Relaxed structures: Au8Al3 with In on 5 of 12 Al sites

The cell and atoms relaxed within their starting symmetry. The learned potential PET-MAD chose the sites of any additives.

The crystal (Al7Au32In5), relaxed in r2SCAN:
{"group": "C2", "cell": {"a": 13.702, "b": 7.884, "c": 15.035, "beta": 107.5}, "sites": [["Al", "2a", 0, 0.9315, 0], ["Al", "4c", 0.093, 0.7544, 0.7859], ["Al", "4c", 0.1003, 0.2534, 0.2849], ["Al", "4c", 0.2445, 0.2528, 0.7564], ["Au", "4c", 0.0016, 0.6241, 0.9056], ["Au", "4c", 0.0056, 0.3728, 0.406], ["Au", "4c", 0.0323, 0.746, 0.6053], ["Au", "4c", 0.0375, 0.2434, 0.102], ["Au", "4c", 0.0711, 0.0739, 0.7114], ["Au", "4c", 0.0791, 0.9252, 0.1978], ["Au", "4c", 0.0878, 0.41, 0.7899], ["Au", "4c", 0.1045, 0.6037, 0.2939], ["Au", "4c", 0.1326, 0.0147, 0.9114], ["Au", "4c", 0.1373, 0.9792, 0.4011], ["Au", "4c", 0.1805, 0.7486, 0.0614], ["Au", "4c", 0.1884, 0.2544, 0.5737], ["Au", "4c", 0.226, 0.579, 0.7038], ["Au", "4c", 0.2268, 0.896, 0.5977], ["Au", "4c", 0.2294, 0.426, 0.2002], ["Au", "4c", 0.2368, 0.1043, 0.0997], ["In", "2b", 0, 0.0579, 0.5], ["In", "4c", 0.1565, 0.3967, 0.9967], ["In", "4c", 0.1593, 0.5967, 0.4997]]}
